Relaxed point defects in AlLiZn6O8 (Pmn21)

Each is one defect in a periodic cell, named by the atoms that it adds and removes. Nearby atoms may have rearranged, and its site needn't be the most stable one. Unless it was free, the lattice is the bulk crystal's, which may come from another functional.

Zn in place of one Al atom (Al7Li8O64Zn49, charge -1), loosely relaxed in r2SCAN+rVV10:
128
Lattice="6.3963 0 10.2331 -6.3963 0 10.2331 6.3963 -11.0045 0" pbc="T T T"
O 0.002 -0.908 1.755
O 4.674 -9.289 1.976
O 3.201 -6.432 1.98
O 1.601 -3.615 1.964
Li 6.399 -10.121 2.529
Zn 1.598 -1.74 2.544
Zn 4.793 -7.415 2.561
Zn 3.197 -4.571 2.559
O 3.202 -10.1 4.317
O 6.401 -10.25 4.511
O 1.595 -7.397 4.534
O 4.803 -7.401 4.532
O 0.001 -4.584 4.507
O 3.2 -4.553 4.532
O -1.463 -1.725 4.518
O 1.468 -1.724 4.518
Zn 4.8 -9.28 5.107
Zn 8.002 -9.279 5.107
Zn 3.2 -6.432 5.119
Zn 6.396 -6.439 5.127
Zn 1.591 -3.598 5.107
Zn 4.802 -3.595 5.124
Al 0.003 -0.913 5.106
Li 3.2 -0.894 5.084
O 0.002 -0.916 6.866
O -3.202 -0.751 7.049
O 3.207 -0.75 7.05
O 1.73 -9.282 7.095
O 4.656 -9.278 7.071
O 8.142 -9.28 7.071
O -0.002 -6.455 7.094
O 6.396 -6.464 7.098
O 3.197 -6.431 7.085
O -1.602 -3.622 7.065
O 1.599 -3.621 7.064
O 4.791 -3.615 7.098
Li 6.397 -10.109 7.637
Al 3.202 -10.102 7.667
Al 9.597 -10.101 7.668
Zn 1.603 -7.408 7.681
Zn 4.79 -7.418 7.69
Zn 8.001 -7.421 7.69
Zn -0.001 -4.564 7.683
Zn 3.186 -4.569 7.683
Zn 6.396 -4.58 7.681
Zn -1.597 -1.734 7.678
Zn 1.601 -1.733 7.679
Zn 4.791 -1.728 7.661
O 3.19 -10.089 9.432
O 9.609 -10.089 9.433
O 6.399 -10.071 9.533
O 0.003 -10.244 9.634
O 0 -4.581 9.649
O -1.641 -1.779 9.602
O 1.643 -1.778 9.602
O -4.935 -1.722 9.638
O 4.939 -1.722 9.638
O -1.587 -7.401 9.652
O 1.585 -7.4 9.653
O 4.785 -7.377 9.654
O 8.007 -7.378 9.654
O -3.201 -4.571 9.652
O 3.201 -4.57 9.651
O 6.397 -4.576 9.651
Zn 1.603 -9.276 10.23
Zn 4.807 -9.279 10.225
Zn 7.991 -9.28 10.226
Zn 11.197 -9.276 10.23
Zn -0.002 -6.427 10.242
Zn 3.187 -6.433 10.241
Zn 6.396 -6.444 10.228
Zn 9.604 -6.435 10.241
Zn -1.596 -3.581 10.237
Zn 1.596 -3.579 10.236
Zn 4.79 -3.594 10.22
Zn 8.003 -3.593 10.22
Li -3.207 -0.893 10.205
Zn 0 -0.892 10.229
Li 3.21 -0.894 10.206
Al 6.398 -0.907 10.22
O 1.726 -9.291 12.21
O 4.656 -9.274 12.207
O 8.139 -9.278 12.209
O -0.001 -6.458 12.216
O 6.395 -6.466 12.206
O 3.191 -6.431 12.212
O -1.606 -3.619 12.217
O 1.603 -3.616 12.216
O 4.793 -3.615 12.197
O 0.001 -0.864 12.18
O -3.21 -0.764 12.199
O 3.214 -0.764 12.2
Al 3.201 -10.104 12.782
Li 6.403 -10.098 12.783
Al 9.597 -10.105 12.783
Zn 1.601 -7.416 12.794
Zn 4.788 -7.411 12.793
Zn 8.001 -7.414 12.793
Zn -0.001 -4.569 12.796
Zn 3.195 -4.57 12.792
Zn 6.395 -4.584 12.772
Zn -1.593 -1.729 12.784
Zn 1.595 -1.728 12.784
Zn 4.803 -1.741 12.778
O 3.202 -10.099 14.549
O 6.399 -10.233 14.783
O 1.592 -7.4 14.764
O 4.8 -7.396 14.767
O 0.002 -4.583 14.771
O 3.199 -4.553 14.765
O -1.479 -1.726 14.79
O 1.483 -1.725 14.79
Zn 4.808 -3.598 15.341
Al 0.002 -0.91 15.337
Li 3.202 -0.895 15.317
Zn 4.793 -9.274 15.351
Zn 8.005 -9.275 15.352
Zn 3.195 -6.431 15.352
Zn 6.396 -6.434 15.355
Zn 1.598 -3.595 15.357
O 0.002 -0.91 17.111
O 4.672 -9.282 17.327
O 3.195 -6.43 17.318
O 1.605 -3.615 17.331
Li 6.399 -10.117 17.876
Zn 4.789 -7.407 17.914
Zn 3.208 -4.57 17.918
Zn 1.61 -1.729 17.893

Al in place of one O atom (Al9Li8O63Zn48, charge +1), loosely relaxed in r2SCAN+rVV10:
128
Lattice="6.3963 0 10.2331 -6.3963 0 10.2331 6.3963 -11.0045 0" pbc="T T T"
O 0.002 -0.976 1.748
O 4.648 -9.397 2.004
O 1.636 -3.687 2.025
O 3.381 -6.56 2.07
Zn 3.291 -4.651 2.531
Zn 1.625 -1.764 2.512
Li 6.396 -10.194 2.559
Zn 5.034 -7.591 2.75
O 3.187 -10.114 4.367
O 3.257 -4.606 4.503
O -1.477 -1.689 4.486
O 1.478 -1.687 4.487
O 6.396 -10.244 4.551
O 1.589 -7.393 4.612
O -0.002 -4.526 4.631
O 4.803 -7.438 4.667
Zn 1.716 -3.551 4.957
Zn 4.879 -3.652 5.056
Al 0 -0.919 5.093
Li 3.215 -0.911 5.112
Zn 4.789 -9.331 5.19
Zn 8.003 -9.33 5.19
Zn 3.212 -6.439 5.165
Zn 6.396 -6.408 5.177
O -1.784 -3.499 6.937
O 1.781 -3.5 6.933
O 0.001 -0.933 6.865
O 4.832 -3.65 7.043
O 1.701 -9.299 7.137
O -3.234 -0.74 7.096
O 3.237 -0.738 7.095
O 4.656 -9.289 7.159
O 8.138 -9.289 7.159
O 6.395 -6.47 7.151
O 0.001 -6.41 7.179
O 3.183 -6.44 7.163
Zn -0.001 -4.073 7.16
Zn 1.642 -7.466 7.641
Al 3.183 -10.101 7.716
Li 6.397 -10.119 7.684
Al 9.612 -10.099 7.714
Zn 3.228 -4.557 7.688
Zn 6.395 -4.591 7.744
Zn 4.8 -1.783 7.66
Zn -1.625 -1.676 7.689
Zn 1.629 -1.676 7.687
Zn 4.799 -7.418 7.753
Zn 7.992 -7.417 7.753
Zn 0.01 -5.818 9.038
O 0 -3.967 9.158
O 3.176 -10.042 9.478
O 9.618 -10.04 9.476
O -4.917 -1.755 9.649
O 4.917 -1.755 9.647
O -1.497 -1.59 9.647
O 1.498 -1.587 9.645
O 0.001 -10.269 9.656
O 6.397 -10.163 9.665
O 4.743 -7.349 9.734
O 8.048 -7.348 9.734
O -3.161 -4.559 9.664
O 3.16 -4.56 9.661
O 6.395 -4.591 9.708
O -1.347 -7.305 9.836
O 1.349 -7.308 9.834
Zn -1.591 -3.489 10.209
Zn 1.592 -3.487 10.208
Al 6.396 -0.951 10.218
Li -3.207 -0.866 10.235
Li 3.208 -0.865 10.233
Al 0 -0.835 10.239
Zn 1.586 -9.321 10.296
Zn 11.208 -9.319 10.294
Zn 4.786 -9.246 10.289
Zn 8.007 -9.246 10.288
Zn 3.124 -6.414 10.336
Zn 6.396 -6.447 10.322
Zn 9.669 -6.415 10.336
Zn 4.781 -3.62 10.278
Zn 8.01 -3.62 10.278
Al 0.001 -6.804 11.083
O 0.001 -0.867 12.005
O 1.747 -9.396 12.237
O -1.62 -3.557 12.162
O 1.622 -3.554 12.16
O -3.173 -0.782 12.21
O 3.177 -0.785 12.207
O 4.673 -9.285 12.261
O 8.121 -9.285 12.261
O 3.016 -6.557 12.301
O 6.395 -6.496 12.309
O 4.759 -3.688 12.258
Zn 0.003 -4.674 12.457
Zn 4.775 -1.764 12.744
Al 3.226 -10.138 12.832
Li 6.397 -10.1 12.803
Al 9.566 -10.142 12.832
Zn 4.722 -7.41 12.849
Zn 8.068 -7.41 12.849
Zn 3.103 -4.651 12.766
Zn 6.395 -4.593 12.842
Zn -1.567 -1.728 12.808
Zn 1.57 -1.726 12.809
Zn 1.365 -7.589 12.981
O 0 -4.665 14.527
O 3.21 -10.114 14.601
O 3.136 -4.605 14.737
O 6.397 -10.26 14.792
O 4.804 -7.392 14.845
O -1.461 -1.747 14.787
O 1.461 -1.747 14.788
O 1.591 -7.439 14.899
Zn 4.676 -3.55 15.193
Zn 6.395 -6.409 15.341
Zn 1.515 -3.651 15.291
Li 3.183 -0.912 15.345
Zn 4.804 -9.291 15.365
Zn 7.99 -9.292 15.365
Zn 3.18 -6.438 15.398
Al 0 -0.928 15.373
O 0.001 -0.925 17.14
O 1.562 -3.65 17.279
O 4.696 -9.295 17.369
O 3.212 -6.44 17.397
Li 6.396 -10.161 17.913
Zn 4.756 -7.461 17.876
Zn 3.166 -4.557 17.924
Zn 1.598 -1.783 17.893

Al in place of one O atom (Al9Li8O63Zn48, charge +3), relaxed in r2SCAN+rVV10:
128
Lattice="6.3963 0 10.2331 -6.3963 0 10.2331 6.3963 -11.0045 0" pbc="T T T"
O -0.001 -0.935 1.83
O 3.272 -6.401 1.929
O 4.552 -9.313 1.986
O 1.614 -3.618 1.979
Zn 3.259 -4.515 2.516
Li 6.398 -10.163 2.603
Zn 4.813 -7.446 2.568
Zn 1.62 -1.751 2.617
O 0 -4.603 4.44
O 4.791 -7.431 4.533
O 3.223 -4.596 4.483
O -1.459 -1.733 4.643
O 1.458 -1.731 4.644
O 6.396 -10.291 4.681
Zn 1.61 -3.658 5.025
Zn 4.779 -9.289 5.119
Zn 8.015 -9.29 5.117
Zn 3.18 -6.459 5.077
Zn 6.397 -6.455 5.127
Zn 4.812 -3.61 5.096
Li 3.234 -0.94 5.057
Al -0.001 -0.945 5.286
O 3.18 -6.48 7.043
O -1.613 -3.746 6.997
O 1.612 -3.743 6.997
O -3.285 -0.754 7.025
O 3.285 -0.756 7.027
O 4.624 -9.299 7.104
O 8.168 -9.3 7.104
O -0.001 -6.502 7.091
O 6.396 -6.491 7.111
O 4.802 -3.611 7.073
O 1.702 -9.306 7.151
O 0 -0.95 7.17
Li 6.396 -9.93 7.49
Zn -1.87 -1.932 7.488
Zn 1.871 -1.93 7.492
Zn 3.24 -4.629 7.647
Al 3.179 -10.133 7.707
Al 9.613 -10.134 7.707
Zn 1.6 -7.416 7.716
Zn 4.773 -7.413 7.681
Zn 8.018 -7.416 7.68
Zn 0.001 -4.612 7.674
Zn 6.397 -4.593 7.675
Zn 4.871 -1.747 7.683
Al 0 -0.948 9.144
O 3.202 -10.154 9.472
O 9.592 -10.154 9.472
O -1.507 -1.762 9.46
O 1.507 -1.762 9.464
O 6.397 -10.257 9.573
O 0 -4.604 9.621
O -3.196 -4.543 9.615
O 3.197 -4.542 9.617
O -0.001 -10.264 9.702
O -1.59 -7.429 9.664
O 1.589 -7.429 9.665
O 4.782 -7.422 9.684
O 8.007 -7.422 9.683
O 6.398 -4.593 9.656
O -4.937 -1.724 9.657
O 4.936 -1.726 9.657
Zn 4.795 -9.302 10.144
Zn 8 -9.302 10.143
Zn 1.601 -9.296 10.249
Zn 0 -6.449 10.241
Zn 3.16 -6.407 10.186
Zn 6.395 -6.446 10.203
Zn 9.629 -6.408 10.184
Zn -1.576 -3.593 10.19
Zn 1.576 -3.593 10.191
Zn 4.798 -3.597 10.233
Zn 7.998 -3.596 10.232
Li -3.178 -0.957 10.216
Li 3.179 -0.957 10.217
Zn 11.192 -9.296 10.251
Al 6.395 -0.929 10.287
O 1.841 -9.313 12.217
O 6.395 -6.563 12.214
O -0.001 -6.491 12.207
O 3.123 -6.403 12.164
O -1.546 -3.561 12.154
O 1.546 -3.563 12.155
O 4.783 -3.62 12.213
O -3.11 -0.84 12.225
O 3.108 -0.841 12.227
O 4.902 -9.448 12.273
O 7.889 -9.445 12.275
Al 6.396 -10.438 12.703
Zn 4.674 -7.325 12.683
Zn 8.118 -7.322 12.681
Zn 6.398 -4.606 12.708
Zn 3.137 -4.518 12.75
Zn -1.361 -1.707 12.703
Zn 1.362 -1.709 12.706
Al 3.257 -10.185 12.797
Al 9.532 -10.185 12.797
Zn 1.579 -7.447 12.801
Zn -0.001 -4.611 12.78
Zn 4.777 -1.752 12.849
Li 6.398 -8.338 14.027
O 6.394 -10.22 14.577
O 3.215 -10.14 14.553
O 9.577 -10.14 14.553
O 4.87 -7.487 14.688
O 7.922 -7.485 14.687
O 0 -4.611 14.744
O 3.173 -4.596 14.717
O -1.457 -1.735 14.729
O 1.457 -1.733 14.731
O 1.604 -7.431 14.765
Zn 3.216 -6.461 15.31
Zn 4.787 -3.659 15.257
Zn 1.584 -3.611 15.328
Al -0.002 -0.932 15.318
Li 3.163 -0.939 15.291
Zn 6.394 -6.352 15.414
Zn 4.655 -9.304 15.482
Zn 8.139 -9.303 15.482
O 0.001 -0.835 17.069
O 3.214 -6.481 17.276
O 1.593 -3.61 17.304
O 4.693 -9.306 17.385
Zn 4.794 -7.416 17.948
Zn 3.155 -4.63 17.879
Zn 1.527 -1.746 17.916
Li 6.396 -10.121 17.968

Al in place of one O atom (Al9Li8O63Zn48, charge +5), loosely relaxed in r2SCAN+rVV10:
128
Lattice="6.3963 0 10.2331 -6.3963 0 10.2331 6.3963 -11.0045 0" pbc="T T T"
O -0.001 -0.887 1.922
O 4.667 -9.282 1.985
O 3.245 -6.391 1.963
O 1.657 -3.564 2.125
Zn 4.818 -7.424 2.548
Zn 3.317 -4.547 2.459
Li 6.398 -10.063 2.612
Zn 1.562 -1.696 2.71
O 3.183 -10.069 4.338
O 1.612 -7.382 4.483
O 4.843 -7.382 4.507
O 3.312 -4.507 4.461
O -0.003 -4.594 4.59
O 6.397 -10.26 4.683
O -1.483 -1.742 4.843
O 1.484 -1.74 4.844
Zn 3.227 -6.441 5.021
Zn 1.652 -3.743 5.017
Zn 4.763 -9.227 5.117
Zn 8.034 -9.229 5.116
Li 3.326 -0.763 5.123
Zn 6.396 -6.458 5.214
Zn 4.848 -3.556 5.215
Al -0.001 -0.87 5.302
O 3.21 -6.521 6.993
Zn 1.864 -1.86 7.046
O 1.706 -9.281 7.121
O 4.644 -9.304 7.09
O 8.151 -9.304 7.089
O -0.001 -6.497 7.068
Zn -1.863 -1.862 7.052
O -3.305 -0.725 7.1
O 3.307 -0.725 7.1
O 6.395 -6.432 7.17
O -1.693 -3.738 7.214
O 1.692 -3.736 7.213
O 4.838 -3.529 7.15
O 0 -0.999 7.247
Zn -0.001 -4.669 7.527
Li 6.398 -9.791 7.582
Zn 3.465 -4.761 7.58
Al 3.17 -10.067 7.715
Al 9.624 -10.067 7.714
Zn 1.608 -7.423 7.679
Zn 4.797 -7.441 7.702
Zn 7.995 -7.441 7.701
Zn 6.395 -4.561 7.793
Zn 4.883 -1.683 7.82
Al 0.004 -0.891 9.122
Zn -1.909 -3.615 9.371
Zn 1.909 -3.609 9.356
O 6.399 -10.222 9.496
O 3.202 -10.124 9.477
O 9.593 -10.127 9.476
O -1.57 -7.348 9.641
O 1.569 -7.349 9.64
O 3.405 -4.65 9.595
O 0 -10.24 9.709
O 4.818 -7.436 9.659
O 7.975 -7.437 9.658
O 6.397 -4.563 9.748
O 0.002 -4.355 9.702
O -4.929 -1.699 9.781
O 4.927 -1.702 9.78
O -1.269 -1.873 9.897
O 1.277 -1.87 9.9
Zn 4.811 -9.305 10.239
Zn 7.987 -9.306 10.239
Zn 1.596 -9.242 10.237
Zn 11.196 -9.242 10.237
Zn 3.215 -6.51 10.242
Zn 9.577 -6.51 10.242
Zn -0.001 -6.363 10.226
Zn 6.397 -6.45 10.239
Li -3.201 -0.873 10.3
Li 3.201 -0.876 10.302
Zn 4.851 -3.565 10.365
Zn 7.94 -3.563 10.366
Al 6.394 -0.869 10.366
Al 0.007 -2.946 10.905
O -1.336 -3.459 12.069
O 1.338 -3.457 12.078
O 1.732 -9.283 12.219
O 4.695 -9.291 12.206
O 8.101 -9.289 12.205
O -0.001 -6.43 12.175
O 3.149 -6.388 12.196
O 6.396 -6.436 12.218
O -3.228 -0.753 12.28
O 3.23 -0.752 12.281
O 4.737 -3.564 12.355
Zn 4.764 -7.373 12.75
Zn 8.027 -7.374 12.75
Zn 3.076 -4.545 12.694
Al 3.21 -10.052 12.812
Al 9.587 -10.05 12.811
Zn 1.577 -7.424 12.781
Zn 6.394 -4.587 12.807
Li 6.398 -9.76 12.929
Zn 4.834 -1.697 12.945
Zn 0 -4.717 12.99
Zn -1.893 -1.866 12.972
Zn 1.897 -1.862 12.977
O 3.218 -10.069 14.572
O 1.551 -7.383 14.74
O 4.781 -7.382 14.717
O 3.082 -4.508 14.696
O 6.399 -10.206 14.771
O -1.446 -1.694 14.794
O 1.451 -1.694 14.8
O 0 -4.575 14.87
Zn 6.395 -6.512 15.317
Zn 3.166 -6.441 15.255
Zn 4.74 -3.743 15.256
Zn 4.797 -9.224 15.392
Zn 8.001 -9.225 15.392
Zn 1.547 -3.557 15.45
Al 0.001 -0.844 15.398
Li 3.077 -0.763 15.358
O 3.183 -6.519 17.227
O -0.001 -0.863 17.154
O 4.691 -9.279 17.353
O 1.555 -3.529 17.386
Zn 2.931 -4.758 17.817
Li 6.396 -10.081 17.947
Zn 4.785 -7.42 17.912
Zn 1.514 -1.681 18.052
O 2.99 -4.649 19.832

Al in place of one O atom (Al9Li8O63Zn48, charge +4, atomic moments summing to 0.5 μB), loosely relaxed in r2SCAN+rVV10:
128
Lattice="6.3963 0 10.2331 -6.3963 0 10.2331 6.3963 -11.0045 0" pbc="T T T"
O -0.001 -0.915 1.82
O 3.275 -6.42 1.918
O 4.577 -9.303 1.975
O 1.615 -3.612 1.981
Zn 3.234 -4.558 2.509
Li 6.397 -10.146 2.603
Zn 4.821 -7.446 2.569
Zn 1.565 -1.757 2.634
O -0.001 -4.591 4.43
O 4.79 -7.427 4.532
O 3.224 -4.585 4.475
O 6.396 -10.291 4.683
O -1.459 -1.729 4.651
O 1.457 -1.727 4.651
Zn 1.607 -3.656 5.03
Zn 4.787 -9.282 5.124
Zn 8.007 -9.283 5.122
Zn 6.396 -6.458 5.129
Zn 3.185 -6.45 5.079
Zn 4.814 -3.64 5.124
Li 3.214 -0.922 5.088
Al -0.002 -0.941 5.301
O 3.18 -6.476 7.038
O -1.616 -3.744 7
O 1.615 -3.74 7
O -3.284 -0.754 7.033
O 3.286 -0.755 7.034
O 1.702 -9.303 7.138
O 4.627 -9.297 7.109
O 8.166 -9.298 7.108
O 0 -6.499 7.086
O 6.396 -6.481 7.109
O 4.804 -3.607 7.08
O 0.001 -0.946 7.186
Li 6.397 -9.919 7.503
Zn -1.875 -1.935 7.503
Zn 1.877 -1.934 7.506
Al 3.176 -10.127 7.704
Al 9.618 -10.128 7.704
Zn 1.6 -7.413 7.709
Zn 4.774 -7.405 7.675
Zn 8.017 -7.408 7.675
Zn 0.001 -4.612 7.669
Zn 3.24 -4.631 7.653
Zn 6.396 -4.592 7.692
Zn 4.874 -1.741 7.688
Al 0 -0.954 9.142
O 3.196 -10.151 9.468
O 9.601 -10.151 9.468
O -1.508 -1.763 9.478
O 1.508 -1.762 9.482
O 6.399 -10.278 9.634
O 0 -4.611 9.614
O -3.205 -4.548 9.617
O 3.204 -4.546 9.62
O 0.002 -10.262 9.682
O -1.589 -7.428 9.653
O 1.589 -7.428 9.654
O 4.786 -7.42 9.678
O 8.005 -7.418 9.676
O 6.397 -4.592 9.667
O -4.938 -1.725 9.654
O 4.939 -1.726 9.654
Zn 4.787 -9.295 10.12
Zn 8.011 -9.293 10.12
Zn 1.594 -9.29 10.239
Zn 11.202 -9.291 10.239
Zn 0 -6.456 10.233
Zn 3.161 -6.414 10.175
Zn 6.395 -6.446 10.199
Zn 9.631 -6.415 10.173
Zn -1.578 -3.607 10.161
Zn 1.577 -3.607 10.164
Zn 4.798 -3.593 10.232
Zn 7.996 -3.593 10.231
Li -3.192 -0.951 10.193
Li 3.193 -0.95 10.193
Al 6.397 -0.922 10.276
O -1.552 -3.611 12.132
O 1.548 -3.61 12.135
O 1.821 -9.301 12.208
O 6.394 -6.569 12.214
O -0.003 -6.496 12.197
O 3.116 -6.421 12.152
O 4.779 -3.613 12.216
O -3.171 -0.819 12.209
O 3.17 -0.819 12.209
O 4.883 -9.461 12.26
O 7.911 -9.458 12.261
Al 6.398 -10.335 12.689
Zn 4.673 -7.304 12.689
Zn 8.116 -7.304 12.688
Zn 3.159 -4.558 12.742
Zn 6.396 -4.607 12.698
Al 3.229 -10.163 12.792
Al 9.564 -10.164 12.793
Zn 1.569 -7.446 12.802
Zn -0.002 -4.637 12.78
Zn -1.666 -1.854 12.809
Zn 1.665 -1.851 12.81
Zn 4.83 -1.757 12.867
Li 6.396 -8.3 14.059
O 6.396 -10.236 14.524
O 3.21 -10.142 14.546
O 9.584 -10.141 14.547
O 4.865 -7.473 14.686
O 7.924 -7.473 14.686
O -0.001 -4.607 14.738
O 3.17 -4.585 14.708
O -1.454 -1.735 14.728
O 1.455 -1.734 14.73
O 1.604 -7.428 14.765
Zn 3.208 -6.451 15.312
Zn 4.787 -3.657 15.263
Al 0 -0.918 15.312
Li 3.183 -0.921 15.321
Zn 6.394 -6.33 15.42
Zn 1.58 -3.64 15.356
Zn 4.624 -9.278 15.477
Zn 8.169 -9.277 15.478
O 0.001 -0.835 17.056
O 3.214 -6.476 17.271
O 1.59 -3.606 17.312
O 4.695 -9.302 17.37
Zn 4.795 -7.412 17.941
Zn 3.154 -4.631 17.884
Zn 1.524 -1.741 17.92
Li 6.397 -10.115 17.955

Al in place of one Li atom (Al9Li7O64Zn48, charge +2), loosely relaxed in r2SCAN+rVV10:
128
Lattice="6.3963 0 10.2331 -6.3963 0 10.2331 6.3963 -11.0045 0" pbc="T T T"
O 0.001 -0.783 1.816
O 1.583 -3.636 1.943
O 4.849 -9.382 2.05
O 3.195 -6.442 1.956
Al 6.397 -10.155 2.533
Zn 3.2 -4.575 2.547
Zn 4.784 -7.329 2.57
Zn 1.668 -1.826 2.564
O 6.398 -10.281 4.327
O 3.228 -10.111 4.332
O 1.602 -7.408 4.542
O 4.812 -7.415 4.517
O -0.001 -4.59 4.519
O 3.204 -4.552 4.516
O -1.468 -1.73 4.51
O 1.47 -1.729 4.511
Zn 3.197 -6.424 5.118
Zn 6.393 -6.413 5.121
Zn 1.595 -3.622 5.12
Zn 4.804 -3.591 5.116
Al 0.001 -0.948 5.095
Li 3.208 -0.912 5.114
Zn 4.755 -9.245 5.164
Zn 8.041 -9.243 5.167
O 0.002 -0.855 6.842
O 1.74 -9.287 7.108
O 4.684 -9.295 7.099
O 8.109 -9.296 7.101
O -0.004 -6.457 7.1
O 6.393 -6.467 7.078
O 3.201 -6.427 7.081
O -1.6 -3.596 7.08
O 1.593 -3.595 7.08
O 4.79 -3.608 7.086
O -3.194 -0.766 7.089
O 3.198 -0.766 7.089
Al 3.207 -10.11 7.679
Li 6.397 -10.106 7.692
Al 9.588 -10.109 7.68
Zn 1.607 -7.399 7.669
Zn 4.791 -7.4 7.683
Zn 7.995 -7.401 7.683
Zn -0.003 -4.57 7.67
Zn 3.188 -4.563 7.665
Zn 6.394 -4.582 7.657
Zn -1.582 -1.726 7.666
Zn 1.586 -1.725 7.667
Zn 4.799 -1.74 7.672
O 3.201 -10.106 9.452
O 9.594 -10.105 9.452
O 4.797 -7.398 9.645
O 7.994 -7.397 9.645
O -0.001 -4.556 9.637
O 6.395 -4.591 9.625
O -3.19 -4.538 9.638
O 3.187 -4.538 9.637
O -1.463 -1.702 9.64
O 1.464 -1.701 9.64
O 0.001 -10.231 9.7
O 6.397 -10.229 9.657
O -1.598 -7.384 9.661
O 1.595 -7.385 9.661
O -4.93 -1.715 9.677
O 4.931 -1.716 9.676
Zn 1.621 -9.244 10.142
Zn 11.173 -9.243 10.147
Zn 4.8 -9.262 10.232
Zn 7.994 -9.262 10.231
Zn -0.002 -6.4 10.211
Zn 3.21 -6.408 10.212
Zn 6.396 -6.441 10.229
Zn 9.58 -6.407 10.215
Zn -1.594 -3.575 10.223
Zn 1.592 -3.574 10.224
Zn 4.804 -3.615 10.198
Zn 7.985 -3.615 10.198
Li -3.184 -0.905 10.201
Al 0.001 -0.895 10.234
Li 3.186 -0.904 10.2
Al 6.396 -0.912 10.212
O 0.001 -0.884 12.002
O 4.586 -9.27 12.202
O 8.209 -9.271 12.201
O -0.004 -6.454 12.189
O 6.394 -6.49 12.202
O 3.194 -6.443 12.187
O -1.614 -3.598 12.196
O 1.609 -3.598 12.197
O 4.809 -3.637 12.177
O -3.222 -0.763 12.193
O 3.224 -0.763 12.191
O 1.548 -9.382 12.284
Al 3.177 -10.123 12.81
Li 6.397 -10.094 12.766
Al 9.617 -10.124 12.81
Zn 4.788 -7.406 12.809
Zn 7.999 -7.408 12.81
Zn 1.605 -7.33 12.803
Zn 3.191 -4.576 12.78
Zn 6.395 -4.619 12.79
Zn -0.003 -4.548 12.777
Zn 4.729 -1.827 12.797
Zn -1.584 -1.729 12.79
Zn 1.586 -1.728 12.789
O 3.17 -10.111 14.566
O 0 -4.574 14.742
O 3.191 -4.552 14.748
O 6.398 -10.24 14.757
O 1.579 -7.414 14.75
O 4.79 -7.407 14.774
O -1.47 -1.712 14.764
O 1.472 -1.711 14.763
Zn 1.592 -3.59 15.347
Li 3.191 -0.913 15.347
Zn 4.798 -9.28 15.358
Zn 7.998 -9.281 15.359
Zn 3.194 -6.423 15.35
Zn 6.394 -6.447 15.359
Zn 4.799 -3.622 15.353
Al 0.001 -0.906 15.353
O 0.001 -0.9 17.126
O 4.657 -9.286 17.339
O 3.189 -6.428 17.313
O 1.601 -3.608 17.318
Li 6.396 -10.109 17.871
Zn 4.782 -7.399 17.903
Zn 3.201 -4.563 17.898
Zn 1.601 -1.74 17.905
